Relaxed structures: Y3GaN

A uniaxial stress strained Y3GaN along [001]. Positive strain is tensile. Indices refer to the conventional cell of the ordered crystal (Pm-3m). The atoms and the rest of the lattice relaxed, so that the only stress is the imposed one.

Y3GaN (Pm-3m), relaxed in LDA (VASP):
{"group": "Pm-3m", "cell": {"a": 4.651}, "sites": [["Ga", "1a", 0, 0, 0], ["N", "1b", 0.5, 0.5, 0.5], ["Y", "3c", 0, 0.5, 0.5]]}

Y3GaN (Pm-3m), relaxed in r2SCAN-L (VASP):
{"group": "Pm-3m", "cell": {"a": 4.726}, "sites": [["Ga", "1a", 0, 0, 0], ["N", "1b", 0.5, 0.5, 0.5], ["Y", "3c", 0, 0.5, 0.5]]}

Y3GaN (Pm-3m), relaxed in r2SCAN+SOC (our DFT code):
{"group": "Pm-3m", "cell": {"a": 4.736}, "sites": [["Ga", "1a", 0, 0, 0], ["N", "1b", 0.5, 0.5, 0.5], ["Y", "3c", 0, 0.5, 0.5]]}

Y3GaN (Pm-3m), relaxed in HSE06 (our DFT code):
{"group": "Pm-3m", "cell": {"a": 4.731}, "sites": [["Ga", "1a", 0, 0, 0], ["N", "1b", 0.5, 0.5, 0.5], ["Y", "3c", 0, 0.5, 0.5]]}

Y3GaN (Pm-3m), -0.8% uniaxial strain along [001], relaxed in r2SCAN (our DFT code):
{"group": "P4/mmm", "cell": {"a": 4.743, "c": 4.699}, "sites": [["Ga", "1a", 0, 0, 0], ["N", "1d", 0.5, 0.5, 0.5], ["Y", "1c", 0.5, 0.5, 0], ["Y", "2e", 0, 0.5, 0.5]]}

Y3GaN (Pm-3m), -0.8% uniaxial strain along [001], relaxed in PBEsol (our DFT code):
{"group": "P4/mmm", "cell": {"a": 4.699, "c": 4.655}, "sites": [["Ga", "1a", 0, 0, 0], ["N", "1d", 0.5, 0.5, 0.5], ["Y", "1c", 0.5, 0.5, 0], ["Y", "2e", 0, 0.5, 0.5]]}

Y3GaN (Pm-3m), -0.8% uniaxial strain along [001], relaxed in LDA (VASP):
{"group": "P4/mmm", "cell": {"a": 4.657, "c": 4.614}, "sites": [["Ga", "1a", 0, 0, 0], ["N", "1d", 0.5, 0.5, 0.5], ["Y", "1c", 0.5, 0.5, 0], ["Y", "2e", 0, 0.5, 0.5]]}

Y3GaN (Pm-3m), -0.8% uniaxial strain along [001], relaxed in r2SCAN+SOC (our DFT code):
{"group": "P4/mmm", "cell": {"a": 4.743, "c": 4.698}, "sites": [["Ga", "1a", 0, 0, 0], ["N", "1d", 0.5, 0.5, 0.5], ["Y", "1c", 0.5, 0.5, 0], ["Y", "2e", 0, 0.5, 0.5]]}

Y3GaN (Pm-3m), -0.8% uniaxial strain along [001], relaxed in HSE06 (our DFT code):
{"group": "P4/mmm", "cell": {"a": 4.738, "c": 4.694}, "sites": [["Ga", "1a", 0, 0, 0], ["N", "1d", 0.5, 0.5, 0.5], ["Y", "1c", 0.5, 0.5, 0], ["Y", "2e", 0, 0.5, 0.5]]}

Y3GaN (Pm-3m), +0.8% uniaxial strain along [001], relaxed in r2SCAN (our DFT code):
{"group": "P4/mmm", "cell": {"a": 4.73, "c": 4.774}, "sites": [["Ga", "1a", 0, 0, 0], ["N", "1d", 0.5, 0.5, 0.5], ["Y", "1c", 0.5, 0.5, 0], ["Y", "2e", 0, 0.5, 0.5]]}

Y3GaN (Pm-3m), +0.8% uniaxial strain along [001], relaxed in PBEsol (our DFT code):
{"group": "P4/mmm", "cell": {"a": 4.687, "c": 4.73}, "sites": [["Ga", "1a", 0, 0, 0], ["N", "1d", 0.5, 0.5, 0.5], ["Y", "1c", 0.5, 0.5, 0], ["Y", "2e", 0, 0.5, 0.5]]}

Y3GaN (Pm-3m), +0.8% uniaxial strain along [001], relaxed in LDA (VASP):
{"group": "P4/mmm", "cell": {"a": 4.645, "c": 4.688}, "sites": [["Ga", "1a", 0, 0, 0], ["N", "1d", 0.5, 0.5, 0.5], ["Y", "1c", 0.5, 0.5, 0], ["Y", "2e", 0, 0.5, 0.5]]}

Y3GaN (Pm-3m), +0.8% uniaxial strain along [001], relaxed in r2SCAN-L (VASP):
{"group": "P4/mmm", "cell": {"a": 4.719, "c": 4.764}, "sites": [["Ga", "1a", 0, 0, 0], ["N", "1d", 0.5, 0.5, 0.5], ["Y", "1c", 0.5, 0.5, 0], ["Y", "2e", 0, 0.5, 0.5]]}

Y3GaN (Pm-3m), +0.8% uniaxial strain along [001], relaxed in r2SCAN+SOC (our DFT code):
{"group": "P4/mmm", "cell": {"a": 4.73, "c": 4.774}, "sites": [["Ga", "1a", 0, 0, 0], ["N", "1d", 0.5, 0.5, 0.5], ["Y", "1c", 0.5, 0.5, 0], ["Y", "2e", 0, 0.5, 0.5]]}

Y3GaN (Pm-3m), +0.8% uniaxial strain along [001], relaxed in HSE06 (our DFT code):
{"group": "P4/mmm", "cell": {"a": 4.725, "c": 4.769}, "sites": [["Ga", "1a", 0, 0, 0], ["N", "1d", 0.5, 0.5, 0.5], ["Y", "1c", 0.5, 0.5, 0], ["Y", "2e", 0, 0.5, 0.5]]}

Y3GaN (Pm-3m), +1.6% uniaxial strain along [001], relaxed in r2SCAN (our DFT code):
{"group": "P4/mmm", "cell": {"a": 4.724, "c": 4.812}, "sites": [["Ga", "1a", 0, 0, 0], ["N", "1d", 0.5, 0.5, 0.5], ["Y", "1c", 0.5, 0.5, 0], ["Y", "2e", 0, 0.5, 0.5]]}

Y3GaN (Pm-3m), +1.6% uniaxial strain along [001], relaxed in PBEsol (our DFT code):
{"group": "P4/mmm", "cell": {"a": 4.681, "c": 4.768}, "sites": [["Ga", "1a", 0, 0, 0], ["N", "1d", 0.5, 0.5, 0.5], ["Y", "1c", 0.5, 0.5, 0], ["Y", "2e", 0, 0.5, 0.5]]}

Y3GaN (Pm-3m), +1.6% uniaxial strain along [001], relaxed in LDA (VASP):
{"group": "P4/mmm", "cell": {"a": 4.639, "c": 4.725}, "sites": [["Ga", "1a", 0, 0, 0], ["N", "1d", 0.5, 0.5, 0.5], ["Y", "1c", 0.5, 0.5, 0], ["Y", "2e", 0, 0.5, 0.5]]}

Y3GaN (Pm-3m), +1.6% uniaxial strain along [001], relaxed in r2SCAN+SOC (our DFT code):
{"group": "P4/mmm", "cell": {"a": 4.724, "c": 4.812}, "sites": [["Ga", "1a", 0, 0, 0], ["N", "1d", 0.5, 0.5, 0.5], ["Y", "1c", 0.5, 0.5, 0], ["Y", "2e", 0, 0.5, 0.5]]}

Y3GaN (Pm-3m), +1.6% uniaxial strain along [001], relaxed in HSE06 (our DFT code):
{"group": "P4/mmm", "cell": {"a": 4.719, "c": 4.807}, "sites": [["Ga", "1a", 0, 0, 0], ["N", "1d", 0.5, 0.5, 0.5], ["Y", "1c", 0.5, 0.5, 0], ["Y", "2e", 0, 0.5, 0.5]]}

Y3GaN (Pm-3m), +1.6% uniaxial strain along [001], other dimensions held, relaxed in r2SCAN (our DFT code):
{"group": "P4/mmm", "cell": {"a": 4.737, "c": 4.812}, "sites": [["Ga", "1a", 0, 0, 0], ["N", "1d", 0.5, 0.5, 0.5], ["Y", "1c", 0.5, 0.5, 0], ["Y", "2e", 0, 0.5, 0.5]]}

Y3GaN (Pm-3m), +1.6% uniaxial strain along [001], other dimensions held, relaxed in PBEsol (our DFT code):
{"group": "P4/mmm", "cell": {"a": 4.693, "c": 4.768}, "sites": [["Ga", "1a", 0, 0, 0], ["N", "1d", 0.5, 0.5, 0.5], ["Y", "1c", 0.5, 0.5, 0], ["Y", "2e", 0, 0.5, 0.5]]}

Y3GaN (Pm-3m), +1.6% uniaxial strain along [001], other dimensions held, relaxed in LDA (VASP):
{"group": "P4/mmm", "cell": {"a": 4.651, "c": 4.725}, "sites": [["Ga", "1a", 0, 0, 0], ["N", "1d", 0.5, 0.5, 0.5], ["Y", "1c", 0.5, 0.5, 0], ["Y", "2e", 0, 0.5, 0.5]]}

Y3GaN (Pm-3m), +1.6% uniaxial strain along [001], other dimensions held, relaxed in r2SCAN+SOC (our DFT code):
{"group": "P4/mmm", "cell": {"a": 4.736, "c": 4.812}, "sites": [["Ga", "1a", 0, 0, 0], ["N", "1d", 0.5, 0.5, 0.5], ["Y", "1c", 0.5, 0.5, 0], ["Y", "2e", 0, 0.5, 0.5]]}

Y3GaN (Pm-3m), +1.6% uniaxial strain along [001], other dimensions held, relaxed in HSE06 (our DFT code):
{"group": "P4/mmm", "cell": {"a": 4.731, "c": 4.807}, "sites": [["Ga", "1a", 0, 0, 0], ["N", "1d", 0.5, 0.5, 0.5], ["Y", "1c", 0.5, 0.5, 0], ["Y", "2e", 0, 0.5, 0.5]]}
